Relaxed structures from a DFT study of a neutral Bi atom on P's site in clean InP(001)-2×4 with mixed dimers

They can include metastable forms and reference structures, such as a clean host or a free molecule. Learned potentials proposed many of the starting structures, and made any amorphous part.

A slab (BiH24In82P81), relaxed in r2SCAN+rVV10 with the first 56 atoms held:
188
Lattice="16.6476 0 0 0 16.6476 0 0 0 27.5" pbc="T T F"
H 0.994 0 6
H 3.168 0 6
H 7.33 0 6
H 9.317 0 6
H 11.492 0 6
H 15.654 0 6
H 3.168 4.162 6
H 5.155 4.162 6
H 7.33 4.162 6
H 11.492 4.162 6
H 13.479 4.162 6
H 15.654 4.162 6
H 0.994 8.324 6
H 3.168 8.324 6
H 7.33 8.324 6
H 9.317 8.324 6
H 11.492 8.324 6
H 15.654 8.324 6
H 3.168 12.486 6
H 5.155 12.486 6
H 7.33 12.486 6
H 11.492 12.486 6
H 13.479 12.486 6
H 15.654 12.486 6
P 2.081 0 6.929
P 6.243 0 6.929
P 10.405 0 6.929
P 14.567 0 6.929
P 2.081 4.162 6.929
P 6.243 4.162 6.929
P 10.405 4.162 6.929
P 14.567 4.162 6.929
P 2.081 8.324 6.929
P 6.243 8.324 6.929
P 10.405 8.324 6.929
P 14.567 8.324 6.929
P 2.081 12.486 6.929
P 6.243 12.486 6.929
P 10.405 12.486 6.929
P 14.567 12.486 6.929
In 2.081 2.081 8.4
In 6.243 2.081 8.4
In 10.405 2.081 8.4
In 14.567 2.081 8.4
In 2.081 6.243 8.4
In 6.243 6.243 8.4
In 10.405 6.243 8.4
In 14.567 6.243 8.4
In 2.081 10.405 8.4
In 6.243 10.405 8.4
In 10.405 10.405 8.4
In 14.567 10.405 8.4
In 2.081 14.567 8.4
In 6.243 14.567 8.4
In 10.405 14.567 8.4
In 14.567 14.567 8.4
P 4.168 2.024 9.864
P 12.518 2.027 9.867
P 0.021 2.105 9.874
P 8.344 2.112 9.874
P 0.021 6.214 9.871
P 8.344 6.214 9.871
P 4.174 6.278 9.877
P 12.515 6.278 9.879
P 0.021 10.428 9.874
P 4.169 10.385 9.866
P 8.344 10.434 9.874
P 12.519 10.387 9.867
P 0.021 14.54 9.872
P 8.344 14.539 9.873
P 4.177 14.603 9.881
P 12.512 14.603 9.882
In 8.369 0.001 11.321
In 4.158 4.139 11.286
In 12.578 4.14 11.29
In 0.046 8.32 11.325
In 8.369 8.319 11.318
In 4.185 12.489 11.321
In 12.555 12.49 11.322
In 0.045 16.645 11.327
In 0.094 4.161 11.367
In 8.418 4.169 11.376
In 4.208 8.344 11.374
In 12.63 8.344 11.372
In 0.095 12.486 11.365
In 8.419 12.488 11.376
In 4.234 16.644 11.407
In 12.602 16.645 11.406
P 6.252 4.123 12.731
P 6.321 0.008 12.845
P 10.465 0.009 12.801
P 10.532 4.128 12.782
P 14.65 4.17 12.815
P 2.107 8.309 12.844
P 6.291 8.356 12.804
P 10.497 8.361 12.755
P 6.285 12.482 12.777
P 10.502 12.484 12.822
P 14.649 12.489 12.813
P 2.111 16.641 12.844
P 2.136 4.169 12.857
P 14.679 8.31 12.886
P 2.139 12.488 12.856
P 14.675 16.642 12.886
In 6.096 6.216 14.15
In 10.683 6.251 14.152
In 2.093 2.085 14.319
In 6.313 2.107 14.296
In 10.466 2.081 14.298
In 14.686 2.11 14.319
In 2.092 10.401 14.316
In 6.311 10.429 14.29
In 10.469 10.403 14.29
In 14.688 10.427 14.315
In 6.288 14.545 14.27
In 14.68 14.537 14.341
In 2.1 14.561 14.342
In 10.492 14.573 14.271
In 2.063 6.236 14.357
In 14.717 6.211 14.356
P 4.208 2.102 15.734
P 12.573 2.1 15.735
Bi 8.389 6.211 15.737
P 4.206 10.425 15.728
P 12.575 10.424 15.728
P 8.39 14.549 15.693
P 8.389 2.066 15.775
P 4.152 6.215 15.783
P 12.628 6.216 15.783
P 8.39 10.516 15.76
P 4.212 14.541 15.759
P 12.569 14.542 15.758
P 0.066 2.095 15.888
P 0.066 10.411 15.885
P 0.067 14.549 15.907
P 0.066 6.224 15.952
In 4.194 0.013 17.166
In 12.599 0.012 17.168
In 4.192 8.349 17.171
In 12.603 8.349 17.173
In 12.532 12.463 17.249
In 8.387 16.595 17.169
In 4.241 4.127 17.269
In 12.529 4.128 17.267
In 8.387 8.516 17.307
In 4.238 12.463 17.252
In 8.394 12.572 17.271
In 0.064 0.007 17.385
In 8.394 3.999 17.442
In 0.064 8.345 17.415
In 0.071 12.469 17.428
In 0.071 4.131 17.463
P 10.527 8.296 18.643
P 6.289 16.574 18.598
P 10.495 16.574 18.589
P 6.257 8.297 18.653
P 6.294 4.162 18.842
P 10.486 4.162 18.849
P 6.33 12.534 18.758
P 10.449 12.533 18.765
P 2.197 0.056 18.85
P 14.588 0.053 18.861
P 2.217 4.089 18.933
P 14.562 4.089 18.923
P 2.206 8.393 18.876
P 14.579 8.391 18.886
P 2.208 12.425 18.901
P 14.571 12.424 18.89
In 3.218 14.581 19.846
In 13.564 14.575 19.847
In 3.223 6.26 19.856
In 13.558 6.256 19.857
In 3.434 2.032 20.094
In 6.455 1.965 20.142
In 10.331 1.959 20.142
In 13.349 2.034 20.092
In 3.435 10.401 20.093
In 6.456 10.371 20.13
In 10.331 10.365 20.129
In 13.348 10.403 20.089
In 6.027 14.599 20.344
In 10.755 14.603 20.342
In 6.033 6.287 20.377
In 10.748 6.291 20.374
In 8.39 7.457 21.397
In 8.39 15.722 21.397
P 8.393 1.606 21.779
P 8.393 9.99 21.762

A slab (BiH24In82P81), relaxed in r2SCAN+rVV10 with the first 56 atoms held:
188
Lattice="16.6476 0 0 0 16.6476 0 0 0 27.5" pbc="T T F"
H 0.994 0 6
H 3.168 0 6
H 7.33 0 6
H 9.317 0 6
H 11.492 0 6
H 15.654 0 6
H 3.168 4.162 6
H 5.155 4.162 6
H 7.33 4.162 6
H 11.492 4.162 6
H 13.479 4.162 6
H 15.654 4.162 6
H 0.994 8.324 6
H 3.168 8.324 6
H 7.33 8.324 6
H 9.317 8.324 6
H 11.492 8.324 6
H 15.654 8.324 6
H 3.168 12.486 6
H 5.155 12.486 6
H 7.33 12.486 6
H 11.492 12.486 6
H 13.479 12.486 6
H 15.654 12.486 6
P 2.081 0 6.929
P 6.243 0 6.929
P 10.405 0 6.929
P 14.567 0 6.929
P 2.081 4.162 6.929
P 6.243 4.162 6.929
P 10.405 4.162 6.929
P 14.567 4.162 6.929
P 2.081 8.324 6.929
P 6.243 8.324 6.929
P 10.405 8.324 6.929
P 14.567 8.324 6.929
P 2.081 12.486 6.929
P 6.243 12.486 6.929
P 10.405 12.486 6.929
P 14.567 12.486 6.929
In 2.081 2.081 8.4
In 6.243 2.081 8.4
In 10.405 2.081 8.4
In 14.567 2.081 8.4
In 2.081 6.243 8.4
In 6.243 6.243 8.4
In 10.405 6.243 8.4
In 14.567 6.243 8.4
In 2.081 10.405 8.4
In 6.243 10.405 8.4
In 10.405 10.405 8.4
In 14.567 10.405 8.4
In 2.081 14.567 8.4
In 6.243 14.567 8.4
In 10.405 14.567 8.4
In 14.567 14.567 8.4
P 4.175 2.047 9.879
P 12.515 2.045 9.88
P 0.015 2.088 9.861
P 8.349 2.093 9.86
P 0.018 6.215 9.867
P 8.346 6.213 9.869
P 4.177 6.279 9.879
P 12.512 6.278 9.882
P 0.015 10.448 9.861
P 4.174 10.367 9.88
P 12.514 10.37 9.88
P 8.348 10.452 9.86
P 0.021 14.542 9.87
P 8.344 14.539 9.871
P 4.177 14.604 9.881
P 12.513 14.603 9.882
In 0.073 4.143 11.339
In 8.441 4.144 11.346
In 4.18 4.166 11.319
In 12.556 4.159 11.32
In 0.023 8.338 11.296
In 8.389 8.342 11.289
In 4.184 12.486 11.318
In 12.558 12.486 11.32
In 0.048 16.64 11.331
In 8.37 16.643 11.324
In 4.233 0.003 11.403
In 12.606 0.001 11.402
In 4.228 8.32 11.402
In 12.603 8.326 11.401
In 0.095 12.493 11.368
In 8.419 12.493 11.377
P 6.31 4.128 12.736
P 6.32 0.011 12.843
P 10.468 0.006 12.798
P 2.108 4.142 12.823
P 10.504 4.16 12.819
P 14.647 4.167 12.814
P 2.079 8.344 12.804
P 10.467 8.327 12.793
P 6.345 8.36 12.802
P 6.285 12.482 12.774
P 10.504 12.485 12.82
P 14.651 12.489 12.815
P 2.113 16.644 12.846
P 14.675 8.311 12.884
P 2.139 12.495 12.855
P 14.678 16.64 12.888
In 1.91 6.243 14.243
In 6.476 6.222 14.151
In 2.089 2.085 14.329
In 6.321 2.109 14.297
In 10.462 2.08 14.285
In 14.687 2.108 14.321
In 10.519 6.248 14.271
In 2.084 10.409 14.318
In 6.322 10.431 14.291
In 10.464 10.403 14.28
In 14.688 10.425 14.316
In 6.296 14.547 14.263
In 14.692 14.536 14.346
In 2.102 14.565 14.346
In 10.494 14.572 14.272
In 14.656 6.211 14.352
P 4.207 2.055 15.736
P 12.57 2.098 15.727
P 8.449 6.221 15.718
P 12.572 10.416 15.721
P 4.203 10.495 15.72
P 4.221 14.546 15.749
P 8.392 14.549 15.694
P 8.392 2.116 15.767
Bi 4.214 6.214 15.823
P 12.566 6.211 15.77
P 8.394 10.453 15.759
P 12.577 14.538 15.753
P 0.065 2.093 15.895
P 0.066 10.415 15.89
P 0.075 14.551 15.923
P 0.007 6.226 15.95
In 8.377 8.319 17.15
In 12.603 0.009 17.158
In 12.59 8.335 17.164
In 12.538 12.457 17.237
In 4.199 16.635 17.173
In 8.389 16.622 17.157
In 12.523 4.132 17.255
In 8.384 4.195 17.264
In 4.148 8.568 17.335
In 4.244 12.501 17.26
In 8.397 12.54 17.253
In 0.077 0.012 17.403
In 0.069 8.35 17.419
In 0.087 12.466 17.444
In 4.226 3.921 17.45
In 0.081 4.129 17.467
P 6.314 8.325 18.632
P 10.48 8.254 18.572
P 6.301 16.587 18.601
P 10.495 16.571 18.57
P 10.451 12.514 18.743
P 6.375 4.172 18.834
P 10.436 4.19 18.764
P 6.347 12.549 18.759
P 2.215 0.058 18.87
P 14.587 0.053 18.864
P 14.556 4.099 18.906
P 14.569 8.374 18.871
P 2.228 12.429 18.919
P 14.573 12.416 18.891
P 2.135 8.458 18.999
P 2.155 4.036 19.051
In 3.213 6.264 19.786
In 13.558 14.57 19.838
In 13.525 6.251 19.856
In 3.238 14.585 19.862
In 13.336 2.052 20.044
In 13.336 10.38 20.041
In 6.559 1.984 20.125
In 10.336 1.987 20.085
In 10.339 10.323 20.08
In 6.567 10.384 20.11
In 3.468 2.001 20.168
In 3.475 10.436 20.164
In 6.01 6.312 20.334
In 10.71 6.28 20.33
In 10.752 14.588 20.314
In 6.054 14.615 20.351
In 8.373 7.461 21.394
In 8.424 15.728 21.406
P 8.456 1.61 21.782
P 8.455 10.001 21.782

A slab (BiH24In82P81), relaxed in r2SCAN+rVV10 with the first 56 atoms held:
188
Lattice="16.6476 0 0 0 16.6476 0 0 0 27.5" pbc="T T F"
H 0.994 0 6
H 3.168 0 6
H 7.33 0 6
H 9.317 0 6
H 11.492 0 6
H 15.654 0 6
H 3.168 4.162 6
H 5.155 4.162 6
H 7.33 4.162 6
H 11.492 4.162 6
H 13.479 4.162 6
H 15.654 4.162 6
H 0.994 8.324 6
H 3.168 8.324 6
H 7.33 8.324 6
H 9.317 8.324 6
H 11.492 8.324 6
H 15.654 8.324 6
H 3.168 12.486 6
H 5.155 12.486 6
H 7.33 12.486 6
H 11.492 12.486 6
H 13.479 12.486 6
H 15.654 12.486 6
P 2.081 0 6.929
P 6.243 0 6.929
P 10.405 0 6.929
P 14.567 0 6.929
P 2.081 4.162 6.929
P 6.243 4.162 6.929
P 10.405 4.162 6.929
P 14.567 4.162 6.929
P 2.081 8.324 6.929
P 6.243 8.324 6.929
P 10.405 8.324 6.929
P 14.567 8.324 6.929
P 2.081 12.486 6.929
P 6.243 12.486 6.929
P 10.405 12.486 6.929
P 14.567 12.486 6.929
In 2.081 2.081 8.4
In 6.243 2.081 8.4
In 10.405 2.081 8.4
In 14.567 2.081 8.4
In 2.081 6.243 8.4
In 6.243 6.243 8.4
In 10.405 6.243 8.4
In 14.567 6.243 8.4
In 2.081 10.405 8.4
In 6.243 10.405 8.4
In 10.405 10.405 8.4
In 14.567 10.405 8.4
In 2.081 14.567 8.4
In 6.243 14.567 8.4
In 10.405 14.567 8.4
In 14.567 14.567 8.4
P 4.179 2.029 9.867
P 12.508 2.028 9.867
P 0.021 2.105 9.873
P 8.344 2.111 9.872
P 0.02 6.215 9.869
P 8.344 6.213 9.871
P 4.178 6.278 9.877
P 12.51 6.278 9.878
P 0.021 10.43 9.873
P 4.179 10.383 9.867
P 8.344 10.434 9.872
P 12.509 10.384 9.868
P 0.021 14.54 9.872
P 8.344 14.538 9.873
P 4.176 14.603 9.881
P 12.513 14.602 9.882
In 8.369 0 11.319
In 4.204 4.143 11.292
In 12.532 4.143 11.291
In 0.045 8.318 11.322
In 8.369 8.323 11.318
In 4.183 12.488 11.32
In 12.557 12.488 11.321
In 0.046 16.645 11.327
In 0.094 4.165 11.364
In 8.418 4.163 11.376
In 4.254 8.341 11.376
In 12.584 8.342 11.376
In 0.095 12.486 11.367
In 8.419 12.487 11.375
In 4.23 16.646 11.405
In 12.606 16.646 11.404
P 6.318 0.009 12.84
P 10.468 0.01 12.796
P 2.164 4.133 12.818
P 14.62 4.131 12.772
P 6.285 4.164 12.775
P 10.5 4.165 12.82
P 2.137 8.345 12.803
P 6.323 8.324 12.84
P 10.464 8.325 12.796
P 14.651 8.343 12.849
P 6.283 12.48 12.774
P 10.504 12.481 12.82
P 14.65 12.488 12.816
P 2.109 16.641 12.846
P 2.138 12.487 12.858
P 14.677 16.643 12.889
In 2.255 6.238 14.231
In 14.523 6.208 14.229
In 2.099 2.081 14.331
In 6.318 2.111 14.283
In 10.462 2.085 14.284
In 14.68 2.107 14.33
In 6.317 6.221 14.279
In 10.463 6.249 14.279
In 2.1 10.403 14.326
In 6.318 10.425 14.282
In 10.462 10.399 14.283
In 14.679 10.43 14.327
In 6.285 14.545 14.262
In 14.682 14.537 14.342
In 2.098 14.561 14.342
In 10.495 14.573 14.263
P 4.213 2.103 15.734
P 12.567 2.103 15.734
P 8.39 6.223 15.72
P 4.213 10.422 15.731
P 12.568 10.422 15.732
P 8.39 14.549 15.675
P 8.39 2.125 15.759
P 4.261 6.216 15.776
P 12.519 6.218 15.776
P 8.39 10.443 15.757
P 4.209 14.541 15.755
P 12.572 14.542 15.755
P 0.066 2.037 15.898
P 0.067 10.477 15.892
P 0.067 14.55 15.917
Bi 0.065 6.221 16.015
In 8.388 16.624 17.132
In 4.196 0.011 17.162
In 12.598 0.012 17.163
In 4.192 8.344 17.175
In 8.388 8.313 17.16
In 12.602 8.345 17.177
In 4.242 12.465 17.248
In 8.394 12.542 17.231
In 12.528 12.466 17.246
In 4.241 4.132 17.267
In 12.529 4.133 17.265
In 8.394 4.203 17.265
In 0.064 16.626 17.409
In 0.071 12.501 17.453
In 0.071 3.911 17.647
In 0.063 8.566 17.591
P 6.295 8.271 18.594
P 10.489 8.272 18.585
P 6.304 16.577 18.57
P 10.48 16.578 18.561
P 6.347 12.535 18.732
P 10.432 12.536 18.739
P 6.34 4.194 18.765
P 10.439 4.195 18.771
P 2.212 0.056 18.871
P 14.573 0.055 18.881
P 2.252 8.431 18.945
P 2.223 12.423 18.921
P 14.557 12.423 18.911
P 2.266 4.046 19.003
P 14.514 4.046 18.992
P 14.532 8.43 18.956
In 3.244 14.58 19.85
In 3.242 6.257 19.886
In 13.539 6.253 19.886
In 13.537 14.575 19.851
In 3.513 2.004 20.093
In 6.49 1.991 20.084
In 10.295 1.987 20.083
In 13.27 2.008 20.091
In 3.51 10.426 20.091
In 6.489 10.356 20.081
In 10.296 10.352 20.081
In 13.272 10.429 20.09
In 6.062 6.283 20.332
In 10.719 6.288 20.329
In 6.053 14.601 20.32
In 10.729 14.607 20.318
In 8.39 7.464 21.391
In 8.39 15.754 21.382
P 8.392 9.999 21.747
P 8.392 1.639 21.75

A slab (BiH24In82P81), relaxed in r2SCAN+rVV10 with the first 56 atoms held:
188
Lattice="16.6476 0 0 0 16.6476 0 0 0 27.5" pbc="T T F"
H 0.994 0 6
H 3.168 0 6
H 7.33 0 6
H 9.317 0 6
H 11.492 0 6
H 15.654 0 6
H 3.168 4.162 6
H 5.155 4.162 6
H 7.33 4.162 6
H 11.492 4.162 6
H 13.479 4.162 6
H 15.654 4.162 6
H 0.994 8.324 6
H 3.168 8.324 6
H 7.33 8.324 6
H 9.317 8.324 6
H 11.492 8.324 6
H 15.654 8.324 6
H 3.168 12.486 6
H 5.155 12.486 6
H 7.33 12.486 6
H 11.492 12.486 6
H 13.479 12.486 6
H 15.654 12.486 6
P 2.081 0 6.929
P 6.243 0 6.929
P 10.405 0 6.929
P 14.567 0 6.929
P 2.081 4.162 6.929
P 6.243 4.162 6.929
P 10.405 4.162 6.929
P 14.567 4.162 6.929
P 2.081 8.324 6.929
P 6.243 8.324 6.929
P 10.405 8.324 6.929
P 14.567 8.324 6.929
P 2.081 12.486 6.929
P 6.243 12.486 6.929
P 10.405 12.486 6.929
P 14.567 12.486 6.929
In 2.081 2.081 8.4
In 6.243 2.081 8.4
In 10.405 2.081 8.4
In 14.567 2.081 8.4
In 2.081 6.243 8.4
In 6.243 6.243 8.4
In 10.405 6.243 8.4
In 14.567 6.243 8.4
In 2.081 10.405 8.4
In 6.243 10.405 8.4
In 10.405 10.405 8.4
In 14.567 10.405 8.4
In 2.081 14.567 8.4
In 6.243 14.567 8.4
In 10.405 14.567 8.4
In 14.567 14.567 8.4
P 4.175 2.044 9.881
P 12.514 2.045 9.883
P 0.021 2.105 9.877
P 8.344 2.109 9.876
P 0.019 6.218 9.874
P 8.356 6.182 9.853
P 4.163 6.25 9.863
P 12.514 6.283 9.886
P 0.019 10.426 9.877
P 4.161 10.396 9.861
P 12.516 10.365 9.885
P 8.356 10.466 9.855
P 0.02 14.54 9.873
P 8.344 14.539 9.874
P 4.177 14.603 9.883
P 12.513 14.603 9.884
In 8.536 8.322 11.216
In 8.371 -0.001 11.323
In 4.179 4.152 11.335
In 12.557 4.163 11.321
In 0.009 8.32 11.335
In 4.07 8.324 11.321
In 4.179 12.492 11.335
In 12.557 12.484 11.321
In 0.045 16.644 11.331
In 4.23 0.001 11.406
In 12.604 0.002 11.407
In 0.091 4.163 11.368
In 8.423 4.154 11.392
In 12.637 8.326 11.414
In 0.091 12.485 11.368
In 8.422 12.498 11.392
P 6.32 0.006 12.843
P 10.466 0.006 12.805
P 6.284 4.09 12.789
P 10.507 4.153 12.83
P 14.648 4.166 12.821
P 10.521 8.331 12.816
P 10.506 12.49 12.83
P 14.648 12.491 12.82
P 6.284 12.551 12.79
P 2.11 16.638 12.849
P 2.133 4.161 12.865
P 2.046 8.314 12.866
Bi 6.333 8.333 12.93
P 14.676 8.316 12.918
P 2.133 12.495 12.864
P 14.676 16.64 12.893
In 2.095 2.076 14.331
In 6.319 2.066 14.315
In 10.46 2.075 14.301
In 14.685 2.107 14.328
In 10.489 6.238 14.279
In 2.09 10.415 14.33
In 10.459 10.415 14.297
In 14.684 10.44 14.338
In 6.288 14.586 14.298
In 10.489 14.577 14.284
In 2.089 6.225 14.358
In 14.683 6.204 14.363
In 14.685 14.537 14.353
In 2.095 14.565 14.357
In 6.28 5.996 14.45
In 6.318 10.659 14.472
P 12.57 2.099 15.739
P 12.567 10.432 15.743
P 8.394 14.555 15.719
P 4.204 2.096 15.75
P 8.395 2.117 15.789
P 4.16 6.169 15.838
P 8.43 6.178 15.769
P 12.568 6.212 15.77
P 4.164 10.472 15.804
P 8.437 10.496 15.847
P 4.202 14.547 15.779
P 12.572 14.544 15.766
P 0.067 2.093 15.897
P 0.065 6.218 15.942
P 0.066 10.424 15.904
P 0.067 14.548 15.933
In 4.187 0.013 17.186
In 12.603 0.013 17.175
In 4.196 8.338 17.174
In 8.384 8.305 17.161
In 12.6 8.338 17.167
In 8.398 16.628 17.179
In 4.199 4.099 17.321
In 12.531 4.137 17.264
In 8.423 4.178 17.321
In 4.198 12.504 17.318
In 12.53 12.472 17.264
In 8.423 12.581 17.324
In 0.068 0.014 17.406
In 0.064 8.338 17.405
In 0.071 4.134 17.466
In 0.071 12.47 17.465
P 6.294 8.255 18.59
P 10.492 8.255 18.581
P 6.294 16.577 18.601
P 10.501 16.573 18.601
P 6.332 4.195 18.773
P 10.469 4.191 18.808
P 6.331 12.547 18.773
P 10.47 12.556 18.811
P 2.201 0.063 18.882
P 14.587 0.06 18.876
P 14.561 4.096 18.918
P 2.201 8.383 18.873
P 14.58 8.383 18.873
P 14.562 12.425 18.917
P 2.183 4.078 18.987
P 2.184 12.447 18.985
In 3.223 6.256 19.862
In 13.554 6.257 19.86
In 3.225 14.601 19.904
In 13.568 14.584 19.875
In 3.458 2.041 20.097
In 6.491 2.004 20.091
In 10.322 1.991 20.107
In 13.335 2.052 20.072
In 6.478 10.339 20.071
In 10.304 10.329 20.074
In 3.454 10.383 20.059
In 13.323 10.38 20.057
In 6.038 6.279 20.344
In 10.746 6.295 20.355
In 6.046 14.613 20.363
In 10.766 14.627 20.388
In 8.386 7.446 21.384
In 8.398 15.765 21.41
P 8.388 9.981 21.735
P 8.399 1.652 21.76

A slab (BiH24In82P81), relaxed in r2SCAN+rVV10 with the first 56 atoms held:
188
Lattice="16.6476 0 0 0 16.6476 0 0 0 27.5" pbc="T T F"
H 0.994 0 6
H 3.168 0 6
H 7.33 0 6
H 9.317 0 6
H 11.492 0 6
H 15.654 0 6
H 3.168 4.162 6
H 5.155 4.162 6
H 7.33 4.162 6
H 11.492 4.162 6
H 13.479 4.162 6
H 15.654 4.162 6
H 0.994 8.324 6
H 3.168 8.324 6
H 7.33 8.324 6
H 9.317 8.324 6
H 11.492 8.324 6
H 15.654 8.324 6
H 3.168 12.486 6
H 5.155 12.486 6
H 7.33 12.486 6
H 11.492 12.486 6
H 13.479 12.486 6
H 15.654 12.486 6
P 2.081 0 6.929
P 6.243 0 6.929
P 10.405 0 6.929
P 14.567 0 6.929
P 2.081 4.162 6.929
P 6.243 4.162 6.929
P 10.405 4.162 6.929
P 14.567 4.162 6.929
P 2.081 8.324 6.929
P 6.243 8.324 6.929
P 10.405 8.324 6.929
P 14.567 8.324 6.929
P 2.081 12.486 6.929
P 6.243 12.486 6.929
P 10.405 12.486 6.929
P 14.567 12.486 6.929
In 2.081 2.081 8.4
In 6.243 2.081 8.4
In 10.405 2.081 8.4
In 14.567 2.081 8.4
In 2.081 6.243 8.4
In 6.243 6.243 8.4
In 10.405 6.243 8.4
In 14.567 6.243 8.4
In 2.081 10.405 8.4
In 6.243 10.405 8.4
In 10.405 10.405 8.4
In 14.567 10.405 8.4
In 2.081 14.567 8.4
In 6.243 14.567 8.4
In 10.405 14.567 8.4
In 14.567 14.567 8.4
P 0.005 6.177 9.848
P 4.175 2.045 9.881
P 12.515 2.046 9.883
P 0.021 2.105 9.877
P 8.345 2.11 9.875
P 8.347 6.218 9.875
P 4.191 6.251 9.863
P 12.511 6.283 9.885
P 4.189 10.397 9.862
P 8.346 10.43 9.876
P 12.513 10.366 9.884
P 0.005 10.468 9.851
P 0.021 14.54 9.874
P 8.345 14.538 9.874
P 4.177 14.603 9.882
P 12.513 14.603 9.884
In 16.516 8.321 11.209
In 8.371 -0.001 11.325
In 4.189 4.153 11.336
In 12.555 4.163 11.322
In 4.417 8.325 11.305
In 8.411 8.323 11.33
In 4.189 12.494 11.336
In 12.555 12.484 11.322
In 0.045 16.644 11.33
In 4.234 0.001 11.404
In 12.605 0.001 11.406
In 0.092 4.152 11.387
In 8.422 4.165 11.377
In 12.569 8.325 11.415
In 0.091 12.497 11.386
In 8.422 12.486 11.377
P 6.32 0.006 12.846
P 10.468 0.007 12.803
P 6.29 4.154 12.784
P 10.504 4.159 12.826
P 14.646 4.162 12.826
P 10.469 8.331 12.832
P 6.29 12.489 12.783
P 10.504 12.484 12.826
P 14.646 12.496 12.826
P 2.112 16.638 12.843
P 2.14 4.102 12.873
Bi 2.106 8.309 12.894
P 6.39 8.33 12.867
P 14.623 8.316 12.902
P 2.14 12.557 12.871
P 14.678 16.64 12.893
In 2.096 2.041 14.345
In 6.317 2.102 14.298
In 10.463 2.08 14.295
In 14.687 2.102 14.334
In 6.288 6.21 14.28
In 10.492 6.239 14.289
In 6.319 10.443 14.297
In 10.463 10.414 14.307
In 14.687 10.438 14.33
In 6.288 14.55 14.28
In 10.493 14.573 14.277
In 14.687 6.205 14.357
In 14.689 14.542 14.361
In 2.095 14.601 14.373
In 2.084 6.026 14.526
In 2.089 10.612 14.492
P 4.215 2.096 15.75
P 12.571 2.099 15.739
P 8.388 6.215 15.708
P 12.574 10.431 15.745
P 8.391 14.548 15.7
P 8.39 2.121 15.772
P 4.247 6.176 15.828
P 12.574 6.211 15.772
P 4.248 10.466 15.799
P 8.389 10.455 15.779
P 4.215 14.546 15.778
P 12.572 14.542 15.767
P 0.064 2.087 15.91
P 0.064 14.554 15.949
P 0.018 6.18 16.01
P 0.021 10.459 15.966
In 4.205 0.012 17.187
In 12.596 0.012 17.175
In 4.191 8.336 17.175
In 8.387 8.303 17.151
In 12.6 8.335 17.169
In 8.386 16.626 17.158
In 4.276 4.107 17.31
In 12.532 4.135 17.267
In 8.397 4.206 17.267
In 4.278 12.5 17.311
In 8.397 12.546 17.268
In 12.536 12.472 17.267
In 0.059 0.015 17.424
In 0.068 8.339 17.424
In 0.045 4.1 17.516
In 0.047 12.497 17.513
P 6.3 8.258 18.588
P 10.487 8.256 18.573
P 6.305 16.578 18.606
P 10.484 16.582 18.58
P 6.366 4.195 18.796
P 10.443 4.2 18.768
P 10.445 12.535 18.765
P 6.368 12.559 18.8
P 2.208 0.063 18.881
P 14.57 0.057 18.893
P 2.221 4.081 18.946
P 2.208 8.384 18.879
P 14.575 8.38 18.886
P 2.222 12.437 18.942
P 14.539 4.079 18.956
P 14.543 12.44 18.956
In 3.238 6.252 19.858
In 13.532 6.257 19.871
In 3.236 14.593 19.887
In 13.521 14.593 19.89
In 3.472 2.045 20.088
In 6.497 2 20.105
In 10.308 2.001 20.089
In 13.301 2.039 20.08
In 6.486 10.337 20.076
In 10.305 10.329 20.071
In 3.467 10.385 20.064
In 13.311 10.375 20.064
In 6.048 6.288 20.349
In 10.72 6.286 20.333
In 10.714 14.614 20.341
In 6.047 14.624 20.382
In 8.387 7.454 21.399
In 8.392 15.778 21.425
P 8.396 9.988 21.741
P 8.407 1.663 21.768
